Relaxed point defects in AlSbMgTe (Pc)

Each is one defect in a periodic cell, named by the atoms that it adds and removes. Nearby atoms may have rearranged, and its site needn't be the most stable one. Unless it was free, the lattice is the bulk crystal's, which may come from another functional.

Zn in place of one Al atom (Al19Mg20Sb20Te20Zn, charge +1), relaxed in r2SCAN+rVV10:
80
Lattice="0.0749 8.9471 -7.7019 0.0749 -8.9471 -7.7019 -18.1227 0 -0.0136" pbc="T T T"
Al -7.14 0.925 -13.368
Al 0.091 1.03 -13.393
Sb -4.485 1.062 -13.362
Sb -15.368 1.155 -13.416
Mg -10.754 3.303 -12.256
Al -10.786 -1.002 -12.159
Te -7.974 3.191 -12.187
Sb -8.128 -1.152 -12.038
Te -11.589 -3.27 -10.998
Al -14.432 1.083 -10.95
Mg -3.467 -3.276 -10.857
Mg -14.375 -3.229 -10.926
Al -3.582 0.966 -10.863
Sb -11.788 1.104 -10.915
Sb -0.903 1.085 -10.915
Te -0.672 -3.244 -10.725
Te -15.225 -5.628 -9.766
Te -15.192 3.363 -9.773
Te -4.252 -5.714 -9.695
Mg -7.024 -5.873 -9.607
Mg -18.016 -5.68 -9.58
Sb -15.323 -0.989 -9.564
Te -4.489 3.198 -9.647
Mg -17.978 3.289 -9.585
Al -7.246 -1.218 -9.527
Sb -4.574 -1.093 -9.485
Al -18.024 -0.952 -9.542
Mg -7.327 3.076 -9.489
Zn -11.042 1.394 -8.503
Te -7.89 -3.523 -8.369
Mg -10.647 -3.285 -8.398
Mg -10.769 5.802 -8.39
Al -10.795 -7.917 -8.293
Te -7.994 5.535 -8.349
Sb -8.131 -7.972 -8.167
Sb -8.47 0.641 -7.988
Te -11.614 -5.608 -7.205
Mg -14.405 -5.621 -7.113
Sb -0.889 -1.051 -7.069
Al -14.29 -0.787 -7.129
Mg -14.416 3.406 -7.09
Te -11.647 3.487 -7.127
Sb -0.908 7.921 -7.088
Mg -3.471 -5.695 -7.008
Al -3.569 -1.028 -7.017
Sb -11.353 -0.925 -7.024
Mg -3.501 3.255 -7.027
Sb -11.794 7.933 -6.956
Al -14.454 8.018 -7.022
Al -3.567 7.955 -7.023
Te -0.681 -5.611 -6.879
Te -0.708 3.289 -6.902
Te -15.052 -3.132 -5.973
Te -15.289 5.752 -5.871
Te -4.334 -3.313 -5.815
Te -4.335 5.657 -5.833
Mg -7.114 -3.377 -5.68
Mg -17.896 -3.209 -5.735
Al -18.021 1.004 -5.729
Sb -4.568 1.047 -5.692
Sb -15.324 1.175 -5.674
Mg -7.12 5.621 -5.708
Mg 0.051 5.714 -5.703
Al -7.228 0.897 -5.6
Te -7.994 3.226 -4.539
Mg -10.783 3.312 -4.503
Al -10.723 -0.924 -4.397
Sb -8.099 -1.191 -4.249
Te -11.622 -3.232 -3.375
Mg -14.409 -3.191 -3.254
Sb -0.933 1.055 -3.255
Al -3.605 0.94 -3.203
Al -14.441 1.029 -3.161
Mg -3.559 -3.362 -3.129
Te -0.748 -3.269 -3.072
Sb -11.772 1.126 -3.1
Al 0.016 -0.989 -1.852
Al -7.206 -1.11 -1.761
Sb -4.556 -1.124 -1.806
Sb -15.431 -1.036 -1.825

Zn in place of one Al atom (Al39Mg40Sb40Te40Zn, charge -1), relaxed in r2SCAN+rVV10:
160
Lattice="0.1498 8.9471 -15.4038 0.1498 -8.9471 -15.4038 -18.1227 0 -0.0136" pbc="T T T"
Al -17.839 0.983 -28.756
Al -6.95 0.985 -28.849
Sb -4.32 1.077 -28.765
Sb -15.161 1.065 -28.727
Sb -7.939 -1.076 -27.48
Al -10.593 -0.996 -27.535
Zn -3.393 0.949 -26.316
Sb -0.757 1.058 -26.327
Al -14.226 0.996 -26.232
Sb -11.562 1.078 -26.187
Te -15.047 3.29 -25.105
Te -4.139 3.277 -25.123
Sb -4.362 -1.061 -24.957
Al -6.992 -1.004 -24.979
Al -17.871 -0.941 -24.966
Mg -17.851 3.228 -24.991
Mg -6.887 3.262 -25.026
Sb -15.195 -1.062 -24.87
Te -7.825 -3.3 -23.837
Mg -10.599 -3.268 -23.738
Al -10.635 1 -23.689
Sb -7.979 1.081 -23.643
Sb -0.764 -1.056 -22.489
Al -3.445 -0.987 -22.495
Te -11.463 3.29 -22.547
Mg -3.361 3.271 -22.481
Al -14.263 -0.992 -22.384
Mg -14.252 3.254 -22.44
Sb -11.6 -1.074 -22.336
Te -0.557 3.268 -22.285
Te -15.091 -3.284 -21.256
Te -4.187 -3.275 -21.262
Mg -6.978 -3.264 -21.183
Mg -17.888 -3.248 -21.131
Al -7.057 0.989 -21.149
Al 0.2 0.979 -21.093
Sb -4.398 1.073 -21.096
Sb -15.246 1.063 -21.025
Te -7.85 -5.656 -19.992
Te -7.843 3.29 -19.992
Mg -10.637 -5.681 -19.888
Mg -10.63 3.268 -19.89
Sb -8.02 -1.082 -19.787
Al -10.684 -0.999 -19.837
Te -11.503 -3.291 -18.696
Te -11.503 5.655 -18.697
Mg -14.294 -3.255 -18.586
Mg -3.381 -3.265 -18.594
Al -3.468 0.979 -18.618
Sb -0.797 1.056 -18.629
Mg -14.294 5.695 -18.585
Mg -3.381 5.681 -18.596
Al -14.31 0.998 -18.534
Sb -11.644 1.079 -18.487
Te -0.587 -3.27 -18.435
Te -0.588 5.682 -18.434
Te -15.131 -5.658 -17.403
Te -4.228 -5.671 -17.436
Te -15.132 3.289 -17.404
Te -4.226 3.273 -17.423
Mg -17.927 -5.689 -17.259
Mg -7.02 -5.693 -17.326
Al -7.103 -0.993 -17.288
Mg -17.927 3.261 -17.271
Mg -7.016 3.265 -17.328
Sb -4.442 7.863 -17.251
Sb -15.279 -1.06 -17.171
Sb -4.443 -1.075 -17.243
Al -17.953 -0.982 -17.246
Sb -15.278 7.885 -17.167
Te -7.879 -3.293 -16.137
Te -7.877 5.66 -16.14
Al -10.727 -7.949 -15.985
Mg -10.667 -3.27 -16.035
Al -10.726 1 -15.984
Mg -10.666 5.683 -16.035
Sb -8.072 -7.865 -15.931
Sb -8.06 1.083 -15.935
Te -11.535 -5.654 -14.844
Sb -0.832 -1.057 -14.775
Al -3.504 -0.988 -14.758
Te -11.54 3.293 -14.845
Sb -0.841 7.907 -14.776
Al -3.521 8.007 -14.753
Mg -14.325 -5.695 -14.731
Mg -3.441 -5.716 -14.741
Al -14.347 -0.998 -14.676
Mg -14.332 3.261 -14.732
Mg -3.423 3.276 -14.74
Al -14.337 7.958 -14.674
Te -0.635 -5.687 -14.582
Sb -11.681 -1.079 -14.635
Te -0.628 3.273 -14.581
Sb -11.674 7.868 -14.631
Te -15.172 -3.288 -13.554
Te -4.254 -3.277 -13.571
Te -15.171 5.663 -13.555
Te -4.256 5.679 -13.579
Mg -7.044 -3.278 -13.468
Mg -7.044 5.698 -13.469
Mg -17.971 -3.273 -13.417
Al -7.14 0.99 -13.434
Al 0.132 0.985 -13.381
Sb -4.479 1.075 -13.402
Mg -17.97 5.704 -13.417
Sb -15.317 1.064 -13.321
Te -7.912 -5.665 -12.285
Te -7.916 3.294 -12.29
Mg -10.688 -5.685 -12.183
Mg -10.704 3.271 -12.183
Sb -8.095 -1.087 -12.084
Al -10.76 -1.002 -12.132
Te -11.574 -3.294 -10.998
Te -11.572 5.657 -10.998
Mg -14.364 -3.26 -10.883
Mg -3.475 -3.3 -10.867
Al -3.539 0.984 -10.915
Sb -0.868 1.055 -10.924
Mg -14.361 5.7 -10.884
Mg -3.462 5.717 -10.884
Al -14.384 0.998 -10.826
Sb -11.718 1.078 -10.786
Te -0.667 -3.27 -10.728
Te -0.66 5.69 -10.726
Te -15.204 3.292 -9.706
Te -4.293 3.276 -9.737
Sb -4.515 -1.068 -9.556
Al -7.176 -0.996 -9.581
Mg -17.999 3.272 -9.578
Mg -7.083 3.269 -9.624
Sb -15.353 -1.063 -9.472
Al -18.027 -0.991 -9.548
Te -7.966 -3.295 -8.441
Mg -10.745 -3.27 -8.335
Al -10.8 1 -8.282
Sb -8.135 1.085 -8.237
Sb -0.911 -1.053 -7.075
Al -3.584 -0.984 -7.067
Te -11.619 3.29 -7.144
Mg -3.498 3.274 -7.053
Al -14.421 -0.997 -6.978
Mg -14.408 3.259 -7.034
Sb -11.757 -1.079 -6.935
Te -0.702 3.269 -6.884
Te -15.242 -3.289 -5.852
Te -4.338 -3.273 -5.864
Mg -7.129 -3.263 -5.781
Mg -18.038 -3.267 -5.723
Al -18.062 0.985 -5.693
Al -7.218 0.988 -5.736
Sb -4.555 1.078 -5.704
Sb -15.389 1.064 -5.62
Sb -8.177 -1.087 -4.384
Al -10.842 -0.997 -4.432
Al -3.623 0.976 -3.214
Sb -0.949 1.054 -3.226
Al -14.461 0.995 -3.124
Sb -11.799 1.08 -3.082
Al -7.252 -0.981 -1.885
Al -18.102 -0.98 -1.83

Zn in place of one Al atom (Al39Mg40Sb40Te40Zn, atomic moments summing to 0.5 μB), relaxed in r2SCAN+rVV10:
160
Lattice="0.1498 8.9471 -15.4038 0.1498 -8.9471 -15.4038 -18.1227 0 -0.0136" pbc="T T T"
Al -17.797 0.977 -28.786
Al -6.989 0.974 -28.805
Sb -4.328 1.029 -28.786
Sb -15.132 1.064 -28.733
Sb -7.96 -1.1 -27.471
Al -10.619 -1.008 -27.529
Sb -0.735 1.054 -26.357
Zn -3.345 0.965 -26.255
Al -14.213 0.998 -26.232
Sb -11.551 1.079 -26.185
Te -4.155 3.282 -25.155
Te -15.045 3.286 -25.113
Sb -4.388 -1.075 -25.001
Al -17.863 -0.979 -24.987
Al -7.031 -1.006 -24.963
Mg -17.842 3.249 -25.008
Mg -6.91 3.268 -25.023
Sb -15.189 -1.065 -24.883
Te -7.821 -3.307 -23.83
Mg -10.6 -3.273 -23.733
Al -10.646 1.003 -23.679
Sb -7.986 1.087 -23.639
Al -3.434 -0.955 -22.503
Sb -0.762 -1.049 -22.51
Te -11.463 3.294 -22.546
Mg -3.354 3.282 -22.501
Al -14.264 -0.993 -22.383
Mg -14.251 3.258 -22.443
Sb -11.599 -1.077 -22.336
Te -0.555 3.266 -22.306
Te -15.093 -3.284 -21.26
Te -4.182 -3.26 -21.294
Mg -6.974 -3.259 -21.176
Mg -17.886 -3.254 -21.137
Al -17.911 0.987 -21.121
Al -7.066 0.992 -21.141
Sb -4.404 1.092 -21.116
Sb -15.238 1.065 -21.03
Te -7.835 -5.653 -19.981
Te -7.841 3.292 -19.989
Mg -10.625 -5.676 -19.885
Mg -10.629 3.266 -19.889
Sb -8.019 -1.081 -19.784
Al -10.685 -0.999 -19.834
Te -11.497 -3.291 -18.697
Te -11.498 5.652 -18.696
Mg -14.287 -3.254 -18.589
Mg -3.379 -3.267 -18.602
Al -3.459 0.978 -18.628
Sb -0.792 1.051 -18.647
Mg -14.288 5.689 -18.589
Mg -3.372 5.675 -18.597
Al -14.305 0.997 -18.535
Sb -11.64 1.078 -18.488
Te -0.587 -3.267 -18.443
Te -0.584 5.678 -18.437
Te -15.127 -5.657 -17.405
Te -4.214 -5.675 -17.395
Te -15.127 3.286 -17.408
Te -4.223 3.267 -17.431
Mg -17.919 -5.683 -17.262
Mg -7.008 -5.679 -17.317
Sb -4.441 -1.074 -17.255
Al -17.944 -0.982 -17.255
Al -7.102 -0.988 -17.285
Mg -17.918 3.255 -17.281
Mg -7.014 3.258 -17.327
Sb -15.272 -1.061 -17.174
Sb -15.265 7.884 -17.172
Sb -4.438 7.875 -17.246
Te -7.877 -3.287 -16.134
Te -7.876 5.648 -16.132
Al -10.724 -7.949 -15.973
Mg -10.664 -3.264 -16.037
Al -10.725 0.998 -15.985
Mg -10.664 5.672 -16.037
Sb -8.049 -7.868 -15.926
Sb -8.06 1.083 -15.932
Te -11.526 -5.652 -14.846
Sb -0.829 -1.053 -14.785
Al -3.497 -0.978 -14.766
Te -11.535 3.287 -14.846
Mg -3.411 3.25 -14.752
Sb -0.818 7.89 -14.774
Mg -14.315 -5.684 -14.738
Mg -3.408 -5.687 -14.695
Al -14.341 -0.997 -14.679
Mg -14.324 3.252 -14.739
Al -14.33 7.945 -14.679
Al -3.486 7.939 -14.744
Te -0.616 -5.688 -14.569
Sb -11.677 -1.078 -14.634
Te -0.621 3.259 -14.592
Sb -11.667 7.86 -14.635
Te -15.165 -3.287 -13.556
Te -4.259 -3.263 -13.565
Te -4.255 5.646 -13.571
Te -15.16 5.655 -13.558
Mg -7.051 -3.264 -13.468
Mg -7.047 5.681 -13.467
Mg -17.957 -3.258 -13.419
Al -17.98 0.98 -13.395
Al -7.141 0.987 -13.432
Sb -4.481 1.071 -13.393
Mg -17.952 5.676 -13.423
Sb -15.309 1.061 -13.32
Te -7.919 -5.659 -12.287
Te -7.915 3.287 -12.284
Mg -10.702 -5.677 -12.183
Mg -10.703 3.263 -12.185
Sb -8.097 -1.083 -12.077
Al -10.762 -1 -12.131
Te -11.573 -3.29 -10.995
Te -11.573 5.646 -10.992
Mg -14.361 -3.256 -10.885
Mg -3.467 -3.272 -10.867
Al -3.535 0.98 -10.908
Sb -0.867 1.051 -10.927
Mg -14.359 5.684 -10.888
Mg -3.456 5.677 -10.881
Al -14.378 0.994 -10.825
Sb -11.714 1.077 -10.78
Te -0.667 -3.26 -10.735
Te -0.659 5.668 -10.737
Te -15.202 3.285 -9.702
Te -4.299 3.265 -9.715
Al -7.178 -0.994 -9.576
Mg -17.992 3.254 -9.57
Mg -7.09 3.259 -9.62
Sb -15.347 -1.064 -9.468
Sb -4.518 -1.062 -9.54
Al -18.019 -0.986 -9.544
Te -7.963 -3.291 -8.432
Mg -10.744 -3.269 -8.333
Al -10.801 0.999 -8.276
Sb -8.136 1.08 -8.227
Sb -0.904 -1.053 -7.074
Al -3.573 -0.976 -7.057
Te -11.616 3.288 -7.137
Al -14.417 -1.001 -6.973
Mg -14.403 3.257 -7.031
Mg -3.489 3.266 -7.038
Sb -11.751 -1.08 -6.929
Te -0.697 3.263 -6.88
Te -15.243 -3.291 -5.852
Te -4.332 -3.267 -5.867
Mg -7.123 -3.264 -5.775
Mg -18.035 -3.27 -5.729
Al -18.053 0.98 -5.69
Al -7.213 0.994 -5.728
Sb -4.553 1.076 -5.68
Sb -15.38 1.061 -5.616
Sb -8.166 -1.082 -4.376
Al -10.835 -1.004 -4.426
Al -3.6 0.987 -3.196
Sb -0.933 1.054 -3.219
Al -14.449 0.999 -3.12
Sb -11.779 1.078 -3.079
Al -7.249 -1 -1.87
Al -18.086 -0.988 -1.841
